Relaxed crystal structures

Ca2GaN (Cmcm), relaxed in r2SCAN:
{"group": "Cmcm", "cell": {"a": 3.489, "b": 19.57, "c": 4.751}, "sites": [["Ca", "4c", 0, 0.1144, 0.25], ["Ca", "4c", 0, 0.2819, 0.25], ["Ga", "4c", 0, 0.4686, 0.25], ["N", "4c", 0, 0.6958, 0.25]]}

Ca3TlN (Pm-3m), relaxed in r2SCAN:
{"group": "Pm-3m", "cell": {"a": 4.909}, "sites": [["Ca", "3c", 0, 0.5, 0.5], ["Tl", "1a", 0, 0, 0], ["N", "1b", 0.5, 0.5, 0.5]]}

CaAlSi (P-6m2), relaxed in r2SCAN:
{"group": "P-6m2", "cell": {"a": 4.188, "c": 21.89}, "sites": [["Ca", "1a", 0, 0, 0], ["Ca", "2g", 0, 0, 0.2001], ["Ca", "2g", 0, 0, 0.4012], ["Al", "1d", "1/3", "2/3", 0.5], ["Al", "2h", "1/3", "2/3", 0.3083], ["Al", "2i", "2/3", "1/3", 0.0919], ["Si", "1f", "2/3", "1/3", 0.5], ["Si", "2h", "1/3", "2/3", 0.105], ["Si", "2i", "2/3", "1/3", 0.2935]]}
